Relaxed surfaces of Ti4GaN2 (P63/mmc)

Miller indices refer to the conventional cell with roughly a = 3.0 Å, c = 22.7 Å. A slab's termination, or an adsorbate's site, needn't be the most stable one. Unless it was free, the lattice is the bulk crystal's, which may come from another functional.

A (20-23) slab (18 Ga, 36 N and 72 Ti atoms), relaxed in r2SCAN with the first 65 atoms held:
126
Lattice="3.001 0 0 1.5005 46.2022 0 0 0 29.0649" pbc="T T F"
Ti 1.5 0.177 11.718
Ti 3.001 25.632 11.682
N 3.001 36.016 11.702
Ti 1.5 11.691 11.932
Ti 1.5 32.319 11.948
N 3.001 7.994 12.178
Ti 3.001 18.377 12.197
Ti 1.5 43.833 12.161
N 1.5 24.356 12.342
Ti 3.001 29.891 12.411
Ga 1.5 4.587 12.473
Ga 1.5 16.101 12.687
Ti 1.5 37 12.749
N 3.001 42.536 12.818
Ti 3.001 2.312 12.963
N 3.001 12.695 12.983
Ti 3.001 23.059 12.999
Ti 1.5 8.998 13.228
Ti 3.001 34.573 13.212
Ti 1.5 20.512 13.442
N 1.5 30.875 13.458
Ti 1.5 41.259 13.478
N 1.5 1.035 13.623
Ti 3.001 6.571 13.692
Ga 3.001 27.469 13.754
Ti 1.5 13.679 14.03
Ga 3.001 38.983 13.968
N 3.001 19.215 14.099
Ti 1.5 25.193 14.243
N 1.5 35.577 14.263
Ti 1.5 45.94 14.28
Ti 3.001 11.252 14.493
Ti 3.001 31.88 14.509
N 1.5 7.555 14.739
Ti 3.001 43.394 14.723
Ti 1.5 17.939 14.759
N 3.001 23.917 14.904
Ga 3.001 4.149 15.035
Ti 1.5 29.453 14.973
Ga 3.001 15.663 15.248
Ti 3.001 36.561 15.311
N 1.5 42.097 15.38
Ti 1.5 1.873 15.524
N 1.5 12.257 15.544
Ti 1.5 22.62 15.561
Ti 3.001 8.56 15.79
Ti 1.5 34.134 15.774
Ti 3.001 20.074 16.004
N 3.001 30.437 16.02
Ti 3.001 40.821 16.04
N 3.001 0.597 16.185
Ti 1.5 6.132 16.253
Ga 1.5 27.031 16.316
Ga 1.5 38.545 16.529
Ti 3.001 13.241 16.592
N 1.5 18.777 16.66
Ti 3.001 24.755 16.805
N 3.001 35.139 16.825
Ti 3.001 45.502 16.841
Ti 1.5 10.814 17.055
Ti 1.5 31.441 17.071
N 3.001 7.116 17.301
Ti 3.001 17.5 17.321
Ti 1.5 42.955 17.284
N 1.5 23.478 17.465
Ga 1.5 5.396 7.503
Ti 3.001 3.158 7.975
N 1.5 1.861 8.412
Ti 3.001 7.356 8.681
Ga 3.001 28.306 8.81
Ti 3.001 0.686 9.197
Ti 1.5 26.045 9.252
N 1.5 8.387 9.548
Ti 3.001 12.189 9.642
N 3.001 24.745 9.681
Ti 3.001 44.244 9.752
Ga 3.001 5.004 9.973
Ti 1.5 30.296 9.974
N 1.5 42.948 10.186
Ti 1.5 2.764 10.405
N 1.5 13.261 10.383
Ti 1.5 23.562 10.46
Ti 3.001 9.383 10.599
N 3.001 31.308 10.846
Ti 1.5 35.026 10.904
Ti 3.001 41.73 10.931
Ti 3.001 20.911 11.039
N 3.001 1.479 11.085
Ti 1.5 6.982 11.155
Ga 1.5 27.897 11.249
Ti 3.001 14.129 11.491
N 1.5 19.609 11.473
Ga 1.5 39.431 11.462
Ti 3.001 29 17.513
Ga 1.5 3.692 17.627
Ga 1.5 15.219 17.797
Ti 1.5 36.147 17.847
N 3.001 41.656 17.92
Ti 3.001 22.201 17.951
Ti 3.001 1.408 18.075
N 3.001 11.818 18.112
Ti 1.5 8.131 18.349
Ti 3.001 33.743 18.402
Ti 1.5 19.578 18.538
N 1.5 29.871 18.62
Ti 1.5 40.373 18.601
N 1.5 0.185 18.81
Ti 3.001 5.683 18.793
Ga 3.001 38.13 19.023
Ti 1.5 12.853 19.154
Ti 1.5 45.091 19.249
N 3.001 18.402 19.313
Ti 3.001 30.939 19.364
N 1.5 34.745 19.455
Ti 3.001 10.433 19.68
Ti 1.5 17.113 19.761
Ti 3.001 42.451 19.806
N 1.5 6.557 19.9
Ga 3.001 14.936 20.335
Ti 3.001 35.778 20.316
Ti 3.001 7.621 20.649
N 1.5 41.272 20.592
N 1.5 11.411 20.751
Ti 3.001 39.974 21.024
Ti 3.001 12.477 21.486
Ga 1.5 37.737 21.498
